Relaxed structures: R-3m Sb(0001) on Fm-3m Cu(100)

5 cells of Sb(0001) on 12 of Cu(100), with [10-10] along [001]; the film is strained by −1.1% and −4.8% in the plane and +4.0% along its normal. The learned potential PET-MAD placed the film on the substrate, for up to three pairs of terminations. DFT then relaxed up to 6 Å on each side of the interface, with the rest of the substrate held and the rest of the film rigid, and the same atoms of each slab alone.

The interface (Cu84Sb40), relaxed in r2SCAN+rVV10:
124
Lattice="5.0479 5.0479 0 -10.0957 5.0479 0 0 0 40.32" pbc="T T F"
Cu -2.524 2.523 7.128
Cu 0 2.523 7.128
Cu 2.524 2.523 7.128
Cu -7.572 5.047 7.128
Cu -5.048 5.047 7.128
Cu -2.524 5.047 7.128
Cu 0 5.047 7.128
Cu 2.524 5.047 7.128
Cu 5.048 5.047 7.128
Cu -5.048 7.57 7.128
Cu -2.524 7.57 7.128
Cu 0 7.57 7.128
Cu -1.263 1.261 8.847
Cu 1.261 1.261 8.847
Cu -6.311 3.784 8.847
Cu -3.787 3.785 8.847
Cu -1.263 3.784 8.847
Cu 1.261 3.784 8.847
Cu 3.785 3.785 8.847
Cu -6.311 6.308 8.847
Cu -3.787 6.308 8.847
Cu -1.263 6.308 8.847
Cu 1.261 6.308 8.847
Cu -3.787 8.832 8.847
Cu 0.001 0.001 10.624
Cu -5.047 2.525 10.624
Cu -2.523 2.525 10.624
Cu 0.001 2.525 10.624
Cu 2.525 2.525 10.624
Cu -7.571 5.049 10.624
Cu -5.047 5.049 10.624
Cu -2.523 5.049 10.624
Cu 0.001 5.049 10.624
Cu 2.525 5.049 10.624
Cu -5.047 7.573 10.624
Cu -2.523 7.573 10.624
Cu -1.262 1.262 12.378
Cu 1.262 1.262 12.378
Cu -6.31 3.786 12.378
Cu -3.786 3.786 12.378
Cu -1.262 3.786 12.378
Cu 1.262 3.786 12.378
Cu 3.786 3.786 12.378
Cu -6.31 6.31 12.378
Cu -3.786 6.31 12.378
Cu -1.262 6.31 12.378
Cu 1.262 6.31 12.378
Cu -3.786 8.834 12.378
Cu -5.049 2.525 14.147
Cu -0.002 2.521 14.143
Cu -7.57 5.046 14.148
Cu -2.527 5.049 14.149
Cu 2.523 5.047 14.143
Cu -2.524 7.573 14.149
Cu -2.526 2.526 14.159
Cu -10.094 5.046 14.151
Cu -5.047 5.05 14.165
Cu -0.001 5.049 14.152
Cu -7.569 7.57 14.159
Cu -5.048 7.571 14.15
Cu -1.261 1.252 15.911
Cu 1.256 1.258 15.928
Cu -6.318 3.778 15.94
Cu -3.788 3.789 15.925
Cu -1.254 3.787 15.93
Cu 1.254 3.785 15.911
Cu 3.789 3.795 15.933
Cu -6.307 6.31 15.927
Cu -3.77 6.325 15.949
Cu -1.272 6.315 15.91
Cu 1.257 6.305 15.927
Cu -3.781 8.824 15.912
Cu -2.534 2.529 17.625
Cu -7.573 7.565 17.63
Cu -0.018 0.024 17.666
Cu -5.04 2.533 17.708
Cu -0.005 2.509 17.741
Cu -5.046 5.049 17.651
Cu -2.525 5.03 17.718
Cu 0.024 5.024 17.656
Cu 2.511 5.048 17.734
Cu -7.561 5.06 17.706
Cu -5.065 7.567 17.713
Cu -2.513 7.579 17.751
Sb -1.041 6.139 19.744
Sb -3.916 9.012 19.734
Sb -1.884 2.006 19.982
Sb 2.061 3.103 20.01
Sb -4.956 5.089 20.126
Sb -4.294 2.675 21.559
Sb -0.276 3.842 21.556
Sb 3.892 4.73 21.556
Sb -7.374 5.742 21.565
Sb -3.239 6.817 21.621
Sb 0.46 1.45 23.836
Sb -2.574 4.459 23.809
Sb 1.501 5.455 23.833
Sb -5.587 7.47 23.81
Sb -6.587 3.454 23.853
Sb -1.862 2.127 25.428
Sb 2.176 3.137 25.428
Sb -4.891 5.156 25.428
Sb -0.852 6.166 25.428
Sb -3.881 9.194 25.428
Sb -4.234 2.784 27.78
Sb -0.196 3.794 27.78
Sb 3.842 4.804 27.78
Sb -7.263 5.813 27.78
Sb -3.225 6.823 27.78
Sb 0.502 1.463 29.337
Sb -6.565 3.482 29.337
Sb -2.527 4.492 29.337
Sb 1.512 5.501 29.337
Sb -5.555 7.52 29.337
Sb -1.813 2.175 31.752
Sb 2.225 3.184 31.752
Sb -4.842 5.204 31.752
Sb -0.804 6.213 31.752
Sb -3.832 9.242 31.752
Sb -4.144 2.872 33.316
Sb -0.106 3.881 33.316
Sb 3.932 4.891 33.316
Sb -7.173 5.9 33.316
Sb -3.135 6.91 33.316

The strained slab of R-3m Sb(0001) alone (Sb40), relaxed in r2SCAN+rVV10:
40
Lattice="5.0479 5.0479 0 -10.0957 5.0479 0 0 0 26.88" pbc="T T F"
Sb -1.949 2.039 6.732
Sb 2.087 3.05 6.729
Sb -4.979 5.07 6.73
Sb -0.938 6.078 6.729
Sb -3.971 9.105 6.726
Sb -4.282 2.735 8.293
Sb -0.244 3.746 8.293
Sb 3.79 4.754 8.291
Sb -7.314 5.763 8.291
Sb -3.272 6.773 8.292
Sb 0.467 1.429 10.711
Sb -6.599 3.45 10.711
Sb -2.56 4.457 10.713
Sb 1.479 5.469 10.712
Sb -5.59 7.487 10.71
Sb -1.863 2.128 12.266
Sb 2.176 3.138 12.266
Sb -4.891 5.157 12.266
Sb -0.853 6.166 12.266
Sb -3.882 9.195 12.266
Sb -4.235 2.785 14.619
Sb -0.197 3.795 14.619
Sb 3.841 4.804 14.619
Sb -7.264 5.814 14.619
Sb -3.226 6.824 14.619
Sb 0.501 1.464 16.175
Sb -6.566 3.483 16.175
Sb -2.527 4.492 16.175
Sb 1.511 5.502 16.175
Sb -5.556 7.521 16.175
Sb -1.814 2.175 18.591
Sb 2.224 3.185 18.591
Sb -4.843 5.204 18.591
Sb -0.804 6.214 18.591
Sb -3.833 9.243 18.591
Sb -4.145 2.873 20.154
Sb -0.107 3.882 20.154
Sb 3.932 4.892 20.154
Sb -7.174 5.901 20.154
Sb -3.135 6.911 20.154
